Relaxed structures: Y4S3O4

In Y4S3O4, every Y atom was replaced by Sc or Lu. Each began in the structure of Y4S3O4, and the atoms and the lattice relaxed within its symmetry.

Y4S3O4 (Amm2), relaxed in r2SCAN+D3(BJ) (our DFT code):
{"group": "Amm2", "cell": {"a": 8.118, "b": 3.763, "c": 12.019}, "sites": [["O", "2a", 0, 0, 0.592], ["O", "2b", 0.5, 0, 0.6198], ["O", "4c", 0.2449, 0, 0.0849], ["S", "2a", 0, 0, 0.3167], ["S", "4c", 0.3675, 0, 0.3518], ["Y", "2a", 0, 0, 0.9991], ["Y", "2b", 0.5, 0, 0.0168], ["Y", "4c", 0.2358, 0, 0.6866]]}

Y4S3O4 (Amm2), relaxed in SCAN+rVV10 (VASP):
{"group": "Amm2", "cell": {"a": 8.124, "b": 3.765, "c": 12.02}, "sites": [["O", "2a", 0, 0, 0.5921], ["O", "2b", 0.5, 0, 0.6199], ["O", "4c", 0.2449, 0, 0.0849], ["S", "2a", 0, 0, 0.3168], ["S", "4c", 0.3676, 0, 0.3517], ["Y", "2a", 0, 0, 0.9991], ["Y", "2b", 0.5, 0, 0.0169], ["Y", "4c", 0.2358, 0, 0.6866]]}

Sc4S3O4 (Amm2), relaxed in PBEsol (our DFT code):
{"group": "Amm2", "cell": {"a": 7.731, "b": 3.495, "c": 11.237}, "sites": [["O", "2a", 0, 0, 0.5975], ["O", "2b", 0.5, 0, 0.6194], ["O", "4c", 0.2459, 0, 0.0821], ["S", "2a", 0, 0, 0.3238], ["S", "4c", 0.3605, 0, 0.3492], ["Sc", "2a", 0, 0, 0.0048], ["Sc", "2b", 0.5, 0, 0.0174], ["Sc", "4c", 0.2387, 0, 0.6827]]}

Sc4S3O4 (Amm2), relaxed in SCAN+rVV10 (VASP):
{"group": "Amm2", "cell": {"a": 7.806, "b": 3.51, "c": 11.299}, "sites": [["O", "2a", 0, 0, 0.5988], ["O", "2b", 0.5, 0, 0.6194], ["O", "4c", 0.2462, 0, 0.0815], ["S", "2a", 0, 0, 0.3249], ["S", "4c", 0.3636, 0, 0.3485], ["Sc", "2a", 0, 0, 0.0048], ["Sc", "2b", 0.5, 0, 0.0176], ["Sc", "4c", 0.2386, 0, 0.6828]]}

Lu4S3O4 (Amm2), relaxed in PBEsol (our DFT code):
{"group": "Amm2", "cell": {"a": 7.955, "b": 3.659, "c": 11.731}, "sites": [["Lu", "2a", 0, 0, 0.9998], ["Lu", "2b", 0.5, 0, 0.0152], ["Lu", "4c", 0.2371, 0, 0.6866], ["O", "2a", 0, 0, 0.5945], ["O", "2b", 0.5, 0, 0.6196], ["O", "4c", 0.2452, 0, 0.0839], ["S", "2a", 0, 0, 0.3193], ["S", "4c", 0.3633, 0, 0.3508]]}

Lu4S3O4 (Amm2), relaxed in r2SCAN+D3(BJ) (our DFT code):
{"group": "Amm2", "cell": {"a": 8.009, "b": 3.665, "c": 11.751}, "sites": [["Lu", "2a", 0, 0, 0.9999], ["Lu", "2b", 0.5, 0, 0.0161], ["Lu", "4c", 0.2367, 0, 0.6864], ["O", "2a", 0, 0, 0.5947], ["O", "2b", 0.5, 0, 0.6202], ["O", "4c", 0.2453, 0, 0.0834], ["S", "2a", 0, 0, 0.3193], ["S", "4c", 0.3658, 0, 0.3507]]}

Lu4S3O4 (Amm2), relaxed in SCAN+rVV10 (VASP):
{"group": "Amm2", "cell": {"a": 8.007, "b": 3.663, "c": 11.739}, "sites": [["Lu", "2a", 0, 0, 0.9998], ["Lu", "2b", 0.5, 0, 0.0158], ["Lu", "4c", 0.2362, 0, 0.6865], ["O", "2a", 0, 0, 0.5948], ["O", "2b", 0.5, 0, 0.6202], ["O", "4c", 0.245, 0, 0.0833], ["S", "2a", 0, 0, 0.3194], ["S", "4c", 0.366, 0, 0.3506]]}

Lu4S3O4 (Amm2), held on the lattice of Y4S3O4, relaxed in r2SCAN (our DFT code):
{"group": "Amm2", "cell": {"a": 8.151, "b": 3.776, "c": 12.083}, "sites": [["Lu", "2a", 0, 0, 0.0044], ["Lu", "2b", 0.5, 0, 0.0169], ["Lu", "4c", 0.2385, 0, 0.6833], ["O", "2a", 0, 0, 0.5963], ["O", "2b", 0.5, 0, 0.6152], ["O", "4c", 0.246, 0, 0.085], ["S", "2a", 0, 0, 0.3243], ["S", "4c", 0.3671, 0, 0.3487]]}

Lu4S3O4 (Amm2), held on the lattice of Y4S3O4, relaxed in PBEsol (our DFT code):
{"group": "Amm2", "cell": {"a": 8.044, "b": 3.751, "c": 11.977}, "sites": [["Lu", "2a", 0, 0, 0.0034], ["Lu", "2b", 0.5, 0, 0.0156], ["Lu", "4c", 0.2387, 0, 0.6842], ["O", "2a", 0, 0, 0.5954], ["O", "2b", 0.5, 0, 0.6155], ["O", "4c", 0.2459, 0, 0.0853], ["S", "2a", 0, 0, 0.3232], ["S", "4c", 0.3638, 0, 0.3494]]}

Lu4S3O4 (Amm2), held on the lattice of Y4S3O4, relaxed in SCAN+rVV10 (VASP):
{"group": "Amm2", "cell": {"a": 8.124, "b": 3.765, "c": 12.019}, "sites": [["Lu", "2a", 0, 0, 0.0035], ["Lu", "2b", 0.5, 0, 0.0163], ["Lu", "4c", 0.2386, 0, 0.6843], ["O", "2a", 0, 0, 0.5961], ["O", "2b", 0.5, 0, 0.6158], ["O", "4c", 0.2459, 0, 0.0848], ["S", "2a", 0, 0, 0.3235], ["S", "4c", 0.3669, 0, 0.3489]]}
